Relaxed structures from a DFT study of interstitial Ta at the 30° Shockley partial in Si (Fd-3m)

They can include metastable forms and reference structures, such as a clean host or a free molecule. Learned potentials proposed many of the starting structures, and made any amorphous part.

The defect in the dipole's cell (Si576Ta, net moment 1 μB), relaxed in r2SCAN:
577
Lattice="20.5541 -18.8822 0.9265 19.5229 18.8822 -0.7957 0 0 15.3992" pbc="T T T"
Si 11.991 9.03 -0.32
Si 16.498 5.892 -0.151
Si 25.385 6.679 -0.17
Si 25.362 9.025 -0.182
Si 14.23 9.817 -0.206
Si 27.575 9.808 -0.243
Si 14.252 12.187 -0.188
Si 16.549 3.535 -0.082
Si 23.233 3.534 -0.057
Si 23.176 5.886 -0.117
Si 18.723 6.671 -0.121
Si 18.704 9.028 -0.141
Si 20.928 9.81 -0.134
Si 20.936 12.166 -0.11
Si 23.156 12.95 -0.132
Si 16.496 12.958 -0.124
Si 16.552 15.317 -0.053
Si 23.192 15.306 -0.07
Si 21.024 2.743 -0.038
Si 18.796 16.109 -0.027
Si 12.378 -0.412 0.141
Si 18.919 -0.395 0.089
Si 14.549 0.389 0.071
Si 21.127 0.389 0.073
Si 12.421 -2.779 0.266
Si 25.756 -2.747 0.254
Si 28.091 -6.663 0.401
Si 10.288 -6.036 0.437
Si 10.283 -3.727 0.436
Si 30.332 -3.453 0.438
Si 30.33 -5.844 0.499
Si 8.052 -6.737 0.566
Si 5.875 -2.771 0.67
Si 32.625 -2.771 0.773
Si 5.952 -0.39 0.843
Si 3.789 0.41 0.93
Si 33.018 -0.447 1.071
Si 39.54 -0.404 1.059
Si 37.343 0.398 1.107
Si 4.065 2.764 1.156
Si 6.333 3.53 1.239
Si 6.377 5.894 1.316
Si 33.134 3.593 1.403
Si 33.14 5.936 1.462
Si 8.626 6.648 1.517
Si 30.95 2.802 1.629
Si 28.723 6.675 1.648
Si 10.874 9.841 1.578
Si 9.184 -0.624 1.714
Si 10.95 2.694 1.679
Si 13.135 5.881 1.68
Si 26.51 5.903 1.743
Si 15.354 9.036 1.733
Si 28.703 9.027 1.657
Si 31.031 0.457 1.759
Si 13.173 3.517 1.762
Si 26.57 3.558 1.776
Si 19.842 5.883 1.812
Si 15.365 6.673 1.757
Si 22.06 6.667 1.805
Si 22.036 9.019 1.787
Si 17.586 9.814 1.78
Si 24.253 9.798 1.754
Si 24.253 12.148 1.774
Si 17.602 12.173 1.804
Si 19.833 12.956 1.823
Si 28.894 -0.43 1.883
Si 17.68 2.746 1.865
Si 24.371 2.75 1.866
Si 19.898 3.528 1.873
Si 19.883 15.313 1.89
Si 22.11 16.108 1.877
Si 15.597 -0.4 2.043
Si 22.288 -0.398 1.99
Si 11.244 0.368 2.037
Si 17.801 0.393 2.006
Si 24.501 0.397 1.951
Si 17.966 -16.115 2.084
Si 20.192 -15.32 2.069
Si 20.24 -12.963 2.145
Si 20.182 -3.533 2.115
Si 15.725 -2.754 2.129
Si 22.402 -2.752 2.122
Si 15.827 -12.161 2.195
Si 22.47 -12.18 2.163
Si 15.823 -9.811 2.226
Si 22.486 -9.82 2.194
Si 18.039 -9.026 2.19
Si 24.718 -9.044 2.243
Si 18.017 -6.672 2.179
Si 24.708 -6.682 2.222
Si 13.571 -5.907 2.242
Si 20.235 -5.888 2.17
Si 13.527 -3.554 2.192
Si 26.899 -3.541 2.213
Si 11.391 -9.067 2.349
Si 26.939 -5.901 2.3
Si 9.169 -2.884 2.326
Si 29.127 -2.738 2.305
Si 29.2 -9.852 2.402
Si 11.375 -6.729 2.372
Si 31.444 -6.659 2.467
Si 6.941 -5.956 2.502
Si 6.96 -3.617 2.544
Si 33.689 -5.892 2.657
Si 33.724 -3.522 2.732
Si 7.255 0.366 2.693
Si 35.996 -2.763 2.803
Si 2.72 -0.406 2.847
Si 0.531 0.4 2.894
Si 36.232 -0.404 3.024
Si 34.052 0.426 3.051
Si 7.478 2.706 3.147
Si 34.193 2.785 3.295
Si 32.061 6.71 3.419
Si 9.748 3.433 3.535
Si 9.753 5.825 3.476
Si 11.991 9.031 3.531
Si 29.831 3.64 3.599
Si 29.84 5.972 3.594
Si 11.987 6.65 3.577
Si 14.226 9.822 3.645
Si 27.582 9.809 3.589
Si 14.318 2.737 3.728
Si 27.625 2.786 3.712
Si 16.493 5.887 3.698
Si 23.182 5.883 3.727
Si 18.72 6.668 3.727
Si 25.396 6.668 3.679
Si 18.704 9.026 3.707
Si 25.369 9.019 3.668
Si 20.929 9.809 3.714
Si 14.245 12.194 3.665
Si 20.942 12.167 3.736
Si 16.488 12.963 3.728
Si 23.166 12.951 3.713
Si 21.032 2.743 3.805
Si 16.543 3.529 3.768
Si 23.241 3.53 3.783
Si 16.537 15.323 3.801
Si 23.213 15.309 3.773
Si 18.781 16.109 3.826
Si 18.956 -0.395 3.921
Si 25.543 -0.425 3.929
Si 14.439 0.386 3.949
Si 21.161 0.39 3.903
Si 27.715 0.385 3.857
Ta 30.046 1.169 3.906
Si 21.278 -16.115 3.986
Si 16.885 -15.309 4.034
Si 23.519 -15.322 4.014
Si 19.057 -2.749 4.028
Si 12.226 -0.429 4.045
Si 16.918 -12.953 4.107
Si 23.575 -12.963 4.091
Si 19.138 -12.169 4.08
Si 19.147 -9.813 4.111
Si 21.371 -9.031 4.116
Si 21.353 -6.674 4.104
Si 16.904 -5.892 4.105
Si 23.581 -5.898 4.133
Si 16.849 -3.54 4.052
Si 23.532 -3.54 4.07
Si 12.415 -2.775 4.122
Si 25.768 -2.772 4.12
Si 25.817 -12.19 4.159
Si 12.512 -9.838 4.243
Si 25.841 -9.824 4.182
Si 14.717 -9.032 4.163
Si 14.694 -6.682 4.155
Si 28.08 -9.045 4.3
Si 28.083 -6.667 4.256
Si 10.245 -5.916 4.292
Si 10.225 -3.554 4.298
Si 30.315 -3.468 4.295
Si 8.046 -6.726 4.407
Si 30.317 -5.851 4.356
Si 5.917 -2.792 4.51
Si 32.552 -2.668 4.616
Si 6.131 -0.43 4.631
Si 3.923 0.392 4.735
Si 32.638 -0.279 4.801
Si 39.488 -0.405 4.928
Si 37.297 0.404 4.983
Si 4.084 2.755 4.995
Si 6.347 3.519 5.073
Si 6.386 5.887 5.158
Si 33.163 3.639 5.267
Si 33.149 5.97 5.336
Si 8.631 6.646 5.362
Si 10.875 9.843 5.429
Si 10.923 2.68 5.543
Si 13.127 5.87 5.532
Si 28.694 6.708 5.525
Si 28.69 9.05 5.501
Si 13.159 3.502 5.615
Si 26.5 5.882 5.601
Si 15.36 6.665 5.606
Si 22.062 6.664 5.65
Si 15.352 9.029 5.578
Si 22.037 9.016 5.634
Si 17.586 9.81 5.626
Si 24.253 9.796 5.6
Si 24.249 12.144 5.626
Si 17.606 12.17 5.647
Si 17.686 2.746 5.709
Si 24.343 2.745 5.722
Si 31.007 2.885 5.673
Si 19.902 3.529 5.717
Si 26.544 3.528 5.665
Si 19.845 5.883 5.658
Si 19.837 12.955 5.667
Si 19.89 15.313 5.73
Si 22.119 16.108 5.715
Si 15.632 -0.401 5.846
Si 17.828 0.393 5.825
Si 24.453 0.395 5.849
Si 17.955 -16.112 5.944
Si 20.183 -15.316 5.924
Si 22.254 -0.404 5.852
Si 28.965 -0.405 5.874
Si 20.236 -12.959 5.998
Si 22.466 -12.173 6.016
Si 22.487 -9.814 6.046
Si 18.043 -9.021 6.042
Si 18.016 -6.669 6.033
Si 20.233 -5.889 6.022
Si 13.534 -3.557 6.039
Si 20.177 -3.535 5.966
Si 15.731 -2.755 5.969
Si 22.395 -2.756 5.975
Si 11.091 0.348 5.985
Si 15.837 -12.146 6.052
Si 15.828 -9.8 6.081
Si 24.72 -9.035 6.095
Si 24.715 -6.671 6.076
Si 13.576 -5.91 6.084
Si 26.929 -3.516 6.087
Si 11.39 -9.073 6.174
Si 11.379 -6.734 6.17
Si 26.949 -5.884 6.157
Si 29.174 -2.727 6.184
Si 29.201 -9.853 6.251
Si 31.441 -6.657 6.318
Si 9.144 -2.875 6.303
Si 31.028 0.634 6.306
Si 6.936 -5.961 6.354
Si 6.943 -3.623 6.421
Si 33.675 -5.858 6.492
Si 33.699 -3.473 6.553
Si 35.975 -2.742 6.647
Si 2.772 -0.404 6.643
Si 7.095 0.394 6.643
Si 0.577 0.4 6.699
Si 36.109 -0.375 6.861
Si 33.861 0.437 6.892
Si 9.144 -0.622 6.957
Si 7.451 2.724 7.016
Si 34.174 2.784 7.163
Si 9.747 5.83 7.329
Si 32.024 6.729 7.284
Si 9.734 3.442 7.39
Si 29.8 5.988 7.448
Si 11.985 6.65 7.427
Si 11.992 9.03 7.379
Si 27.568 9.817 7.437
Si 29.785 3.66 7.501
Si 16.499 5.89 7.545
Si 25.382 6.666 7.53
Si 25.362 9.016 7.516
Si 14.227 9.826 7.483
Si 14.248 12.199 7.491
Si 14.332 2.736 7.573
Si 27.637 2.759 7.594
Si 16.551 3.533 7.614
Si 23.223 3.529 7.64
Si 23.171 5.881 7.579
Si 18.725 6.669 7.575
Si 18.706 9.026 7.554
Si 20.93 9.808 7.562
Si 20.938 12.164 7.585
Si 23.158 12.949 7.563
Si 16.493 12.964 7.567
Si 16.547 15.325 7.628
Si 23.193 15.305 7.624
Si 27.754 0.404 7.706
Si 21.016 2.741 7.658
Si 18.793 16.111 7.665
Si 21.289 -16.115 7.828
Si 12.38 -0.412 7.838
Si 18.918 -0.396 7.78
Si 25.569 -0.4 7.782
Si 14.552 0.389 7.767
Si 21.124 0.388 7.763
Si 16.875 -15.315 7.897
Si 23.529 -15.324 7.854
Si 23.581 -12.965 7.934
Si 19.135 -12.171 7.933
Si 16.841 -3.535 7.904
Si 23.528 -3.54 7.92
Si 19.05 -2.749 7.88
Si 16.915 -12.959 7.962
Si 25.823 -12.195 8.003
Si 19.147 -9.815 7.963
Si 25.844 -9.827 8.03
Si 14.709 -9.027 8.015
Si 21.37 -9.032 7.968
Si 14.683 -6.679 8.008
Si 21.352 -6.676 7.954
Si 16.894 -5.889 7.956
Si 23.578 -5.897 7.984
Si 12.422 -2.78 7.964
Si 25.75 -2.75 7.966
Si 12.495 -9.81 8.1
Si 28.089 -6.668 8.11
Si 10.288 -6.037 8.134
Si 10.284 -3.729 8.133
Si 28.083 -9.046 8.15
Si 30.326 -5.855 8.218
Si 30.337 -3.474 8.169
Si 8.048 -6.731 8.252
Si 5.877 -2.774 8.365
Si 32.588 -2.692 8.501
Si 5.955 -0.393 8.538
Si 3.792 0.41 8.623
Si 39.53 -0.402 8.736
Si 37.331 0.402 8.768
Si 32.791 -0.334 8.886
Si 4.067 2.764 8.853
Si 6.335 3.529 8.938
Si 6.378 5.893 9.015
Si 33.106 3.611 9.12
Si 33.133 5.948 9.18
Si 8.627 6.645 9.217
Si 10.878 9.833 9.281
Si 9.185 -0.625 9.413
Si 10.952 2.693 9.378
Si 30.891 2.902 9.397
Si 13.137 5.878 9.378
Si 28.677 6.761 9.363
Si 15.355 9.036 9.421
Si 28.677 9.087 9.357
Si 24.253 9.8 9.45
Si 13.176 3.516 9.46
Si 26.53 3.547 9.512
Si 19.841 5.883 9.511
Si 26.495 5.902 9.453
Si 15.367 6.672 9.451
Si 22.058 6.666 9.504
Si 22.036 9.019 9.485
Si 17.588 9.813 9.474
Si 24.252 12.149 9.471
Si 17.605 12.173 9.493
Si 19.835 12.955 9.517
Si 17.678 2.746 9.564
Si 24.334 2.748 9.574
Si 19.894 3.528 9.572
Si 19.886 15.312 9.581
Si 22.112 16.107 9.571
Si 15.598 -0.398 9.74
Si 22.245 -0.402 9.698
Si 28.813 -0.38 9.67
Si 11.246 0.367 9.735
Si 17.803 0.394 9.704
Si 24.437 0.394 9.679
Si 17.972 -16.116 9.788
Si 20.195 -15.32 9.77
Si 20.242 -12.963 9.845
Si 20.175 -3.536 9.815
Si 15.726 -2.752 9.828
Si 22.391 -2.754 9.824
Si 15.822 -12.156 9.9
Si 22.471 -12.179 9.863
Si 15.822 -9.807 9.928
Si 22.487 -9.82 9.895
Si 18.038 -9.025 9.89
Si 24.719 -9.042 9.943
Si 18.014 -6.673 9.879
Si 24.707 -6.68 9.924
Si 13.571 -5.902 9.943
Si 20.231 -5.891 9.871
Si 13.527 -3.55 9.891
Si 26.899 -3.53 9.928
Si 30.874 0.625 9.949
Si 26.938 -5.893 10.004
Si 9.169 -2.885 10.025
Si 29.122 -2.707 10.008
Si 29.202 -9.855 10.103
Si 11.385 -9.058 10.054
Si 11.375 -6.721 10.073
Si 31.454 -6.67 10.168
Si 6.942 -5.958 10.198
Si 6.96 -3.619 10.241
Si 33.698 -5.896 10.341
Si 33.744 -3.528 10.4
Si 7.253 0.363 10.392
Si 36.013 -2.769 10.494
Si 2.722 -0.406 10.536
Si 0.535 0.401 10.574
Si 36.288 -0.414 10.697
Si 34.121 0.386 10.742
Si 7.478 2.704 10.847
Si 34.197 2.762 10.988
Si 32.027 6.719 11.126
Si 9.748 3.43 11.234
Si 9.754 5.821 11.175
Si 11.995 9.022 11.23
Si 29.792 3.723 11.295
Si 29.787 6.032 11.271
Si 11.99 6.644 11.277
Si 14.233 9.811 11.337
Si 27.572 9.831 11.305
Si 14.257 12.178 11.348
Si 14.319 2.737 11.429
Si 27.653 2.769 11.429
Si 16.493 5.89 11.397
Si 23.175 5.888 11.432
Si 18.72 6.67 11.427
Si 25.384 6.682 11.382
Si 18.704 9.028 11.405
Si 25.363 9.031 11.369
Si 20.929 9.81 11.413
Si 20.941 12.168 11.435
Si 16.498 12.953 11.423
Si 23.165 12.953 11.412
Si 21.018 2.745 11.51
Si 16.543 3.531 11.468
Si 23.224 3.534 11.492
Si 16.556 15.311 11.489
Si 23.212 15.31 11.471
Si 18.795 16.106 11.521
Si 18.943 -0.395 11.627
Si 25.519 -0.399 11.63
Si 14.442 0.388 11.649
Si 21.141 0.391 11.614
Si 27.692 0.4 11.568
Si 21.286 -16.115 11.683
Si 16.882 -15.313 11.731
Si 23.525 -15.322 11.713
Si 19.053 -2.749 11.73
Si 12.228 -0.427 11.746
Si 16.918 -12.957 11.804
Si 23.579 -12.962 11.79
Si 19.138 -12.171 11.778
Si 19.146 -9.815 11.811
Si 21.369 -9.033 11.816
Si 21.349 -6.677 11.804
Si 16.902 -5.891 11.805
Si 23.575 -5.899 11.833
Si 16.847 -3.539 11.753
Si 23.522 -3.542 11.77
Si 12.416 -2.773 11.822
Si 25.741 -2.747 11.813
Si 25.82 -12.188 11.858
Si 12.509 -9.832 11.946
Si 25.845 -9.821 11.881
Si 14.713 -9.027 11.863
Si 14.692 -6.678 11.855
Si 28.085 -9.042 11.999
Si 28.092 -6.662 11.953
Si 10.243 -5.911 11.994
Si 30.33 -5.842 12.049
Si 10.225 -3.551 11.999
Si 30.342 -3.452 11.989
Si 8.04 -6.711 12.116
Si 5.917 -2.797 12.211
Si 32.632 -2.737 12.325
Si 6.128 -0.433 12.331
Si 3.918 0.39 12.434
Si 30.929 0.617 12.419
Si 32.994 -0.403 12.639
Si 39.524 -0.409 12.619
Si 37.345 0.399 12.66
Si 4.085 2.754 12.695
Si 6.348 3.518 12.772
Si 33.136 3.611 12.943
Si 6.386 5.886 12.857
Si 33.143 5.949 13.021
Si 30.939 2.859 13.112
Si 8.632 6.643 13.061
Si 10.876 9.837 13.125
Si 10.923 2.68 13.244
Si 13.128 5.868 13.233
Si 28.693 6.729 13.228
Si 28.686 9.064 13.216
Si 13.159 3.501 13.317
Si 26.537 3.554 13.342
Si 26.496 5.906 13.301
Si 15.36 6.665 13.307
Si 15.353 9.03 13.279
Si 22.034 9.021 13.337
Si 17.588 9.809 13.328
Si 24.249 9.803 13.303
Si 17.607 12.169 13.35
Si 24.246 12.15 13.328
Si 28.987 -0.352 13.416
Si 17.683 2.749 13.413
Si 24.341 2.748 13.422
Si 19.899 3.531 13.424
Si 19.843 5.886 13.361
Si 22.059 6.668 13.355
Si 19.838 12.954 13.369
Si 19.891 15.312 13.433
Si 22.121 16.108 13.417
Si 17.824 0.396 13.533
Si 24.435 0.393 13.544
Si 17.968 -16.115 13.633
Si 20.192 -15.316 13.62
Si 15.63 -0.399 13.551
Si 22.241 -0.401 13.563
Si 20.24 -12.959 13.695
Si 15.829 -12.153 13.744
Si 22.469 -12.172 13.715
Si 22.488 -9.813 13.744
Si 18.039 -9.024 13.741
Si 18.013 -6.672 13.732
Si 20.23 -5.89 13.722
Si 13.534 -3.555 13.741
Si 20.173 -3.536 13.667
Si 15.731 -2.753 13.671
Si 22.388 -2.754 13.675
Si 11.091 0.348 13.686
Si 15.824 -9.805 13.777
Si 24.722 -9.034 13.794
Si 24.716 -6.671 13.772
Si 13.576 -5.907 13.785
Si 26.95 -5.88 13.848
Si 26.919 -3.512 13.767
Si 29.154 -2.688 13.841
Si 29.203 -9.856 13.949
Si 11.387 -9.065 13.875
Si 11.379 -6.729 13.873
Si 31.448 -6.664 14.01
Si 9.143 -2.873 14.005
Si 6.934 -5.959 14.066
Si 6.942 -3.622 14.128
Si 33.698 -5.915 14.193
Si 33.749 -3.555 14.251
Si 36.008 -2.773 14.347
Si 2.773 -0.404 14.349
Si 7.091 0.393 14.344
Si 0.578 0.399 14.408
Si 36.235 -0.411 14.564
Si 34.061 0.422 14.581
Si 9.141 -0.621 14.658
Si 7.449 2.723 14.717
Si 34.191 2.778 14.835
Si 9.746 5.83 15.03
Si 32.031 6.717 14.967
Si 9.733 3.441 15.091
Si 29.85 3.551 15.11
Si 29.834 5.906 15.102
Si 11.984 6.65 15.127
Si 27.833 0.43 15.345
Si 14.331 2.737 15.276
Si 27.661 2.772 15.252
Si 25.63 -0.396 15.436
Si 21.29 -16.115 15.528
Si 16.883 -15.314 15.579
Si 23.53 -15.324 15.554
Si 23.582 -12.965 15.634
Si 19.138 -12.171 15.629
Si 16.842 -3.536 15.605
Si 23.531 -3.536 15.614
Si 19.05 -2.749 15.582
Si 16.918 -12.957 15.652
Si 25.824 -12.195 15.702
Si 19.148 -9.814 15.661
Si 25.846 -9.825 15.728
Si 14.709 -9.032 15.713
Si 21.371 -9.031 15.667
Si 14.683 -6.682 15.707
Si 21.355 -6.674 15.652
Si 16.894 -5.89 15.656
Si 23.582 -5.894 15.68
Si 12.496 -9.819 15.793
Si 28.085 -9.044 15.846
